Relaxed structures: V2Te

In V2Te, one Te atom in 8 was replaced by Se, Br or I. All runs used one cell of 24 atoms, in which the atoms and the lattice relaxed.

V2Te (P4/nmm), relaxed in rVV10 (our DFT code):
{"group": "P4/nmm", "origin": 2, "cell": {"a": 3.261, "c": 10.61}, "sites": [["Te", "2c", 0.25, 0.25, 0.3397], ["V", "2c", 0.25, 0.25, 0.0668], ["V", "2c", 0.25, 0.25, 0.8105]]}

V2Te (P4/nmm), relaxed in vdW-DF2 (VASP):
{"group": "P4/nmm", "origin": 2, "cell": {"a": 3.332, "c": 10.969}, "sites": [["Te", "2c", 0.25, 0.25, 0.3315], ["V", "2c", 0.25, 0.25, 0.0643], ["V", "2c", 0.25, 0.25, 0.8168]]}

V2Te (P4/nmm), relaxed in HSE06+D3(BJ) (our DFT code):
{"group": "P4/nmm", "origin": 2, "cell": {"a": 3.146, "c": 9.938}, "sites": [["Te", "2c", 0.25, 0.25, 0.3514], ["V", "2c", 0.25, 0.25, 0.0691], ["V", "2c", 0.25, 0.25, 0.8039]]}

Se substituting for Te in V2Te (P4/nmm), 1 in 8, relaxed in r2SCAN+D3(BJ) (our DFT code):
{"group": "I4mm", "cell": {"a": 6.397, "c": 20.696}, "sites": [["Se", "2a", 0, 0, 0.1565], ["Te", "2a", 0, 0, 0.6697], ["Te", "4b", 0, 0.5, 0.1739], ["Te", "8c", 0.2499, 0.2499, 0.8287], ["V", "2a", 0, 0, 0.0318], ["V", "2a", 0, 0, 0.4053], ["V", "2a", 0, 0, 0.5344], ["V", "2a", 0, 0, 0.902], ["V", "4b", 0, 0.5, 0.035], ["V", "4b", 0, 0.5, 0.4041], ["V", "8c", 0.246, 0.246, 0.0983], ["V", "8c", 0.25, 0.25, 0.9667]]}

Se substituting for Te in V2Te (P4/nmm), 1 in 8, relaxed in rVV10 (our DFT code):
{"group": "I4mm", "cell": {"a": 6.49, "c": 21.192}, "sites": [["Se", "2a", 0, 0, 0.156], ["Te", "2a", 0, 0, 0.6693], ["Te", "4b", 0, 0.5, 0.173], ["Te", "8c", 0.25, 0.25, 0.8295], ["V", "2a", 0, 0, 0.0316], ["V", "2a", 0, 0, 0.4062], ["V", "2a", 0, 0, 0.5343], ["V", "2a", 0, 0, 0.9038], ["V", "4b", 0, 0.5, 0.0346], ["V", "4b", 0, 0.5, 0.4053], ["V", "8c", 0.2465, 0.2465, 0.0968], ["V", "8c", 0.2498, 0.2498, 0.467]]}

Se substituting for Te in V2Te (P4/nmm), 1 in 8, relaxed in vdW-DF2 (VASP):
{"group": "I4mm", "cell": {"a": 6.63, "c": 21.918}, "sites": [["Se", "2a", 0, 0, 0.1512], ["Te", "2a", 0, 0, 0.664], ["Te", "4b", 0, 0.5, 0.1696], ["Te", "8c", 0.2496, 0.2496, 0.8336], ["V", "2a", 0, 0, 0.03], ["V", "2a", 0, 0, 0.4124], ["V", "2a", 0, 0, 0.5326], ["V", "2a", 0, 0, 0.9039], ["V", "4b", 0, 0.5, 0.0338], ["V", "4b", 0, 0.5, 0.4084], ["V", "8c", 0.2454, 0.2454, 0.0939], ["V", "8c", 0.2488, 0.2488, 0.9681]]}

Se substituting for Te in V2Te (P4/nmm), 1 in 8, relaxed in HSE06+D3(BJ) (our DFT code):
{"group": "I4mm", "cell": {"a": 6.262, "c": 19.881}, "sites": [["Se", "2a", 0, 0, 0.1633], ["Te", "2a", 0, 0, 0.6728], ["Te", "4b", 0, 0.5, 0.1793], ["Te", "8c", 0.2499, 0.2499, 0.3235], ["V", "2a", 0, 0, 0.0336], ["V", "2a", 0, 0, 0.4059], ["V", "2a", 0, 0, 0.5346], ["V", "2a", 0, 0, 0.8963], ["V", "4b", 0, 0.5, 0.0358], ["V", "4b", 0, 0.5, 0.402], ["V", "8c", 0.2442, 0.2442, 0.1007], ["V", "8c", 0.2474, 0.2474, 0.9657]]}

Br substituting for Te in V2Te (P4/nmm), 1 in 8, relaxed in r2SCAN+D3(BJ) (our DFT code):
{"group": "I4mm", "cell": {"a": 6.414, "c": 20.692}, "sites": [["Br", "2a", 0, 0, 0.1618], ["Te", "2a", 0, 0, 0.67], ["Te", "4b", 0, 0.5, 0.1724], ["Te", "8c", 0.2498, 0.2498, 0.8291], ["V", "2a", 0, 0, 0.033], ["V", "2a", 0, 0, 0.4052], ["V", "2a", 0, 0, 0.5342], ["V", "2a", 0, 0, 0.9024], ["V", "4b", 0, 0.5, 0.0345], ["V", "4b", 0, 0.5, 0.404], ["V", "8c", 0.2466, 0.2466, 0.0971], ["V", "8c", 0.2496, 0.2496, 0.9667]]}

Br substituting for Te in V2Te (P4/nmm), 1 in 8, relaxed in rVV10 (our DFT code):
{"group": "I4mm", "cell": {"a": 6.509, "c": 21.172}, "sites": [["Br", "2a", 0, 0, 0.1626], ["Te", "2a", 0, 0, 0.6699], ["Te", "4b", 0, 0.5, 0.1714], ["Te", "8c", 0.2498, 0.2498, 0.8297], ["V", "2a", 0, 0, 0.0326], ["V", "2a", 0, 0, 0.406], ["V", "2a", 0, 0, 0.5343], ["V", "2a", 0, 0, 0.9041], ["V", "4b", 0, 0.5, 0.0341], ["V", "4b", 0, 0.5, 0.405], ["V", "8c", 0.2471, 0.2471, 0.0958], ["V", "8c", 0.25, 0.25, 0.9669]]}

Br substituting for Te in V2Te (P4/nmm), 1 in 8, relaxed in vdW-DF2 (VASP):
{"group": "I4mm", "cell": {"a": 6.656, "c": 21.837}, "sites": [["Br", "2a", 0, 0, 0.1626], ["Te", "2a", 0, 0, 0.6663], ["Te", "4b", 0, 0.5, 0.1666], ["Te", "8c", 0.2495, 0.2495, 0.8336], ["V", "2a", 0, 0, 0.0317], ["V", "2a", 0, 0, 0.4106], ["V", "2a", 0, 0, 0.5333], ["V", "2a", 0, 0, 0.9057], ["V", "4b", 0, 0.5, 0.0325], ["V", "4b", 0, 0.5, 0.4079], ["V", "8c", 0.2466, 0.2466, 0.0923], ["V", "8c", 0.2494, 0.2494, 0.968]]}

Br substituting for Te in V2Te (P4/nmm), 1 in 8, relaxed in HSE06+D3(BJ) (our DFT code):
{"group": "I4mm", "cell": {"a": 6.277, "c": 19.912}, "sites": [["Br", "2a", 0, 0, 0.1664], ["Te", "2a", 0, 0, 0.6727], ["Te", "4b", 0, 0.5, 0.1783], ["Te", "8c", 0.2499, 0.2499, 0.8243], ["V", "2a", 0, 0, 0.0343], ["V", "2a", 0, 0, 0.4061], ["V", "2a", 0, 0, 0.5336], ["V", "2a", 0, 0, 0.897], ["V", "4b", 0, 0.5, 0.0355], ["V", "4b", 0, 0.5, 0.402], ["V", "8c", 0.2445, 0.2445, 0.0996], ["V", "8c", 0.2471, 0.2471, 0.9657]]}

I substituting for Te in V2Te (P4/nmm), 1 in 8, relaxed in r2SCAN+D3(BJ) (our DFT code):
{"group": "I4mm", "cell": {"a": 6.447, "c": 20.72}, "sites": [["I", "2a", 0, 0, 0.1723], ["Te", "2a", 0, 0, 0.6708], ["Te", "4b", 0, 0.5, 0.1693], ["Te", "8c", 0.2498, 0.2498, 0.8297], ["V", "2a", 0, 0, 0.0337], ["V", "2a", 0, 0, 0.4042], ["V", "2a", 0, 0, 0.5337], ["V", "2a", 0, 0, 0.9038], ["V", "4b", 0, 0.5, 0.0333], ["V", "4b", 0, 0.5, 0.4038], ["V", "8c", 0.2496, 0.2496, 0.096], ["V", "8c", 0.2497, 0.2497, 0.9664]]}

I substituting for Te in V2Te (P4/nmm), 1 in 8, relaxed in rVV10 (our DFT code):
{"group": "I4mm", "cell": {"a": 6.54, "c": 21.222}, "sites": [["I", "2a", 0, 0, 0.1726], ["Te", "2a", 0, 0, 0.6701], ["Te", "4b", 0, 0.5, 0.1684], ["Te", "8c", 0.2498, 0.2498, 0.8305], ["V", "2a", 0, 0, 0.0333], ["V", "2a", 0, 0, 0.4053], ["V", "2a", 0, 0, 0.5336], ["V", "2a", 0, 0, 0.9051], ["V", "4b", 0, 0.5, 0.033], ["V", "4b", 0, 0.5, 0.405], ["V", "8c", 0.2496, 0.2496, 0.0947], ["V", "8c", 0.2499, 0.2499, 0.9666]]}

I substituting for Te in V2Te (P4/nmm), 1 in 8, relaxed in vdW-DF2 (VASP):
{"group": "I4mm", "cell": {"a": 6.689, "c": 22.008}, "sites": [["I", "2a", 0, 0, 0.1773], ["Te", "2a", 0, 0, 0.6662], ["Te", "4b", 0, 0.5, 0.161], ["Te", "8c", 0.2495, 0.2495, 0.8352], ["V", "2a", 0, 0, 0.0327], ["V", "2a", 0, 0, 0.4107], ["V", "2a", 0, 0, 0.5327], ["V", "2a", 0, 0, 0.9067], ["V", "4b", 0, 0.5, 0.0305], ["V", "4b", 0, 0.5, 0.408], ["V", "8c", 0.2481, 0.2481, 0.0906], ["V", "8c", 0.2489, 0.2489, 0.9678]]}

I substituting for Te in V2Te (P4/nmm), 1 in 8, relaxed in HSE06+D3(BJ) (our DFT code):
{"group": "I4mm", "cell": {"a": 6.312, "c": 19.895}, "sites": [["I", "2a", 0, 0, 0.1774], ["Te", "2a", 0, 0, 0.6759], ["Te", "4b", 0, 0.5, 0.1738], ["Te", "8c", 0.2498, 0.2498, 0.8248], ["V", "2a", 0, 0, 0.0348], ["V", "2a", 0, 0, 0.4028], ["V", "2a", 0, 0, 0.5344], ["V", "2a", 0, 0, 0.9013], ["V", "4b", 0, 0.5, 0.0341], ["V", "4b", 0, 0.5, 0.4017], ["V", "8c", 0.249, 0.249, 0.9655], ["V", "8c", 0.249, 0.249, 0.0983]]}
